Relaxed structures from a DFT study of the aqueous equilibrium [Ca(H2O)8]²⁺ + NO3⁻ ⇌ [Ca(NO3)(H2O)6]⁺ + 2 H2O; ligand, in any protonation state: nitrate

They can include metastable forms and fragments. Learned potentials proposed many of the starting structures.

A dissolved species (1 Ca, 12 H, 1 N and 9 O atoms, charge +1, singlet), relaxed in B3LYP-D4 in a continuum of water:
23
pbc="F F F"
Ca -0.057 0.118 -0.031
O 2.305 -0.688 -0.085
N 2.149 -1.677 -0.857
O 0.985 -1.916 -1.266
O 3.107 -2.377 -1.194
O 0.414 0.93 -2.291
O -0.924 -1.814 1.188
O -1.968 -0.578 -1.392
O 0.979 2.33 0.128
O 0.691 0.407 2.301
O -1.922 1.373 0.858
H -2.756 -0.937 -0.955
H -2.822 1.015 0.913
H 0.129 0.103 3.03
H 1.24 1.408 -2.465
H 0.821 3.033 -0.522
H -1.163 -2.622 0.709
H 1.003 2.778 0.988
H 0.307 0.334 -3.049
H -0.451 -2.119 1.978
H 1.585 0.11 2.535
H -1.825 -1.154 -2.159
H -1.827 1.945 1.636

A dissolved species (1 Ca, 10 H, 1 N and 8 O atoms, charge +1, singlet), relaxed in B3LYP-D4 in a continuum of water:
20
pbc="F F F"
Ca -0.007 0.005 0.04
O 1.416 -0.805 -1.856
N 0.645 -0.414 -2.776
O -0.42 0.167 -2.427
O 0.92 -0.591 -3.962
O -0.534 0.356 2.346
O -2.067 1.181 -0.188
O 1.141 2.083 0.021
O -1.181 -2.055 0.103
O 1.866 -1.061 1.057
H 2.104 2.2 0.018
H -1.025 -0.241 2.931
H -2.074 -2.215 -0.239
H 2.045 -1.153 2.005
H -2.507 1.42 -1.018
H -0.789 -2.933 0.231
H 2.603 -1.498 0.602
H -2.633 1.52 0.522
H 0.776 2.92 -0.307
H -0.28 1.113 2.897

A dissolved species (1 Ca, 14 H, 1 N and 10 O atoms, charge +1, singlet), relaxed in B3LYP-D4 in a continuum of water:
26
pbc="F F F"
Ca 0.102 0.233 0.152
O -1.508 -1.707 -0.366
N -1.557 -2.585 -1.263
O -2.399 -3.492 -1.204
O -0.741 -2.535 -2.222
O -2.163 1.129 0.065
O 2.312 0.337 1.255
O -0.054 1.92 1.992
O -0.295 0.26 -2.302
O -0.428 -1.041 2.165
O 1.093 2.263 -0.764
O 1.488 -1.643 -0.633
H -2.748 0.974 -0.692
H -2.374 2.023 0.376
H 2.791 -0.48 1.466
H 2.362 0.874 2.061
H -0.655 1.727 2.729
H -0.221 2.849 1.773
H 0.402 0.605 -2.879
H -0.407 -0.677 -2.562
H -0.831 -1.912 2.024
H 0.221 -1.168 2.874
H 1.445 2.972 -0.206
H 0.734 2.707 -1.548
H 1.031 -2.111 -1.357
H 2.401 -1.521 -0.934

A dissolved species (1 Ca, 14 H, 1 N and 10 O atoms, charge +1, singlet), relaxed in B3LYP-D4 in a continuum of water:
26
pbc="F F F"
Ca 0.051 -0.23 0.18
O -1.475 1.137 -1.383
N -1.363 2.246 -1.961
O -2.218 2.615 -2.778
O -0.371 2.981 -1.702
O 1.27 -0.192 2.294
O -0.989 -1.649 -1.507
O -2.107 0.04 1.288
O 1.941 -1.763 -0.28
O -0.41 -2.399 1.335
O 1.506 0.783 -1.522
O 0.177 2.138 0.926
H 1.688 0.603 2.657
H 1.836 -0.928 2.573
H -0.556 -2.45 -1.84
H -1.365 -1.215 -2.289
H -2.317 -0.446 2.099
H -2.498 0.92 1.407
H 2.291 -1.853 -1.179
H 1.797 -2.671 0.029
H -0.457 -2.407 2.303
H -1.181 -2.912 1.045
H 1.218 1.694 -1.717
H 2.469 0.825 -1.432
H 0.985 2.468 1.347
H 0.079 2.667 0.107

A dissolved species (1 Ca, 14 H, 1 N and 10 O atoms, charge +1, singlet), relaxed in B3LYP-D4 in a continuum of water:
26
pbc="F F F"
Ca 0.208 0.209 -0.105
O -0.136 -1.959 1.268
N -1.071 -2.794 1.353
O -2.061 -2.695 0.58
O -1.019 -3.706 2.19
O -0.781 -1.486 -1.617
O -0.285 2.575 0.562
O 2.086 -1.245 -0.682
O -2.117 0.2 0.656
O -0.282 1.326 -2.212
O 1.045 0.449 2.173
O 2.219 1.598 -0.476
H 2.799 1.498 -1.246
H -2.787 0.813 0.319
H -1.309 -1.211 -2.382
H 1.826 0.989 2.368
H -1.056 1.147 -2.768
H 2.979 -1.054 -0.358
H -0.942 3.064 0.042
H -0.529 2.74 1.486
H -0.051 2.252 -2.385
H 1.145 -0.353 2.709
H -2.509 -0.69 0.585
H 1.982 -2.205 -0.59
H -1.389 -2.01 -1.055
H 2.034 2.548 -0.415

A dissolved species with 12 outer waters (1 Ca, 36 H, 1 N and 21 O atoms, charge +1, singlet), relaxed in B3LYP-D4 in a continuum of water:
59
pbc="F F F"
Ca 0.475 0.002 -0.573
O 2.422 -1.582 -0.255
N 2.051 -2.5 -1.042
O 1.021 -2.271 -1.729
O 2.668 -3.559 -1.127
O 0.714 0.593 -2.941
O -0.635 -1.595 0.908
O -1.596 -0.505 -1.817
O 2.502 1.435 -0.732
O 0.987 0.623 1.754
O -0.865 2.05 -0.241
H -2.398 -0.063 -1.462
H -1.78 1.958 -0.572
H 0.353 1.235 2.182
H 0.956 1.491 -3.278
H 2.209 2.368 -0.799
H -1.042 -2.419 0.534
H 3.041 1.384 0.084
H -0.193 0.428 -3.246
H -0.075 -1.898 1.665
H 1.888 0.959 1.933
H -1.878 -1.397 -2.119
H -0.986 2.218 0.729
O -2.735 -0.116 1.865
H -1.996 -0.709 1.567
H -3.298 -0.656 2.441
O -3.476 1.022 -0.518
H -4.422 1.138 -0.69
H -3.397 0.612 0.377
O -1.749 -3.859 -0.102
H -2.566 -4.102 0.358
H -2.026 -3.639 -1.025
O -1.209 2.103 2.446
H -1.874 1.378 2.444
H -1.548 2.821 3.03
O -2.138 4.121 4.084
H -1.439 4.501 4.64
H -2.491 4.878 3.588
O 3.533 -1.71 2.23
H 4.272 -2.31 2.417
H 3.305 -1.852 1.284
O 1.445 3.119 -3.717
H 0.815 3.549 -4.315
H 1.282 3.524 -2.831
O 1.053 3.809 -1.109
H 0.255 3.321 -0.793
H 1.039 4.675 -0.676
O 0.94 -2.506 2.98
H 0.691 -2.082 3.816
H 1.871 -2.228 2.823
O -2.264 -3.06 -2.669
H -1.504 -3.395 -3.211
H -3.07 -3.265 -3.166
O 0.069 -3.867 -3.804
H 0.303 -3.438 -4.642
H 0.557 -3.363 -3.116
O 3.733 1.019 1.777
H 4.346 1.534 2.322
H 3.852 0.076 2.036

A dissolved species with 12 outer waters (1 Ca, 38 H, 1 N and 22 O atoms, charge +1, singlet), relaxed in B3LYP-D4 in a continuum of water:
62
pbc="F F F"
Ca 0.418 0.139 -0.277
O -0.988 -2.127 -0.688
N -0.759 -3.268 -1.157
O -1.706 -4.027 -1.445
O 0.419 -3.649 -1.335
O -1.886 0.804 -0.881
O 2.543 0.833 0.935
O -0.279 2.124 1.182
O 0.217 -0.415 -2.717
O -0.267 -0.807 1.863
O 1.207 2.045 -1.619
O 2.076 -1.647 -0.509
H -2.272 0.265 -1.615
H -2.485 0.732 -0.117
H 2.956 0.045 1.352
H 2.38 1.45 1.683
H -1.196 1.956 1.47
H -0.299 2.959 0.657
H 0.468 0.405 -3.169
H -0.718 -0.571 -2.972
H -0.609 -1.727 1.965
H 0.344 -0.671 2.631
H 2.185 2.116 -1.623
H 0.872 2.916 -1.312
H 1.587 -2.431 -0.85
H 2.783 -1.443 -1.174
O -1.493 -3.27 2.228
H -2.326 -2.93 1.831
H -1.7 -3.414 3.164
O -2.573 -0.638 -3.074
H -3.04 -0.16 -3.776
H -3.175 -1.376 -2.793
O 1.558 -0.465 3.867
H 1.682 0.501 3.748
H 2.262 -0.881 3.327
O -3.434 -1.913 0.689
H -2.642 -1.927 0.11
H -3.383 -1.037 1.124
O -2.641 0.585 1.894
H -1.821 0.073 2.1
H -3.071 0.768 2.742
O 3.252 -1.67 1.94
H 4.164 -1.994 1.918
H 2.862 -1.876 1.054
O 3.967 -0.861 -2.297
H 4.832 -1.286 -2.192
H 4.09 0.063 -1.973
O -2.347 3.334 -1.918
H -3.223 3.62 -1.616
H -2.229 2.427 -1.544
O 1.602 2.238 3.112
H 1.817 3.122 3.444
H 0.814 2.337 2.52
O -0.181 4.206 -0.58
H -0.056 5.159 -0.461
H -1.023 4.08 -1.089
O 3.93 1.663 -1.225
H 4.666 2.277 -1.086
H 3.581 1.429 -0.327
O -4.093 -2.663 -2.069
H -4.304 -2.296 -1.191
H -3.317 -3.233 -1.879
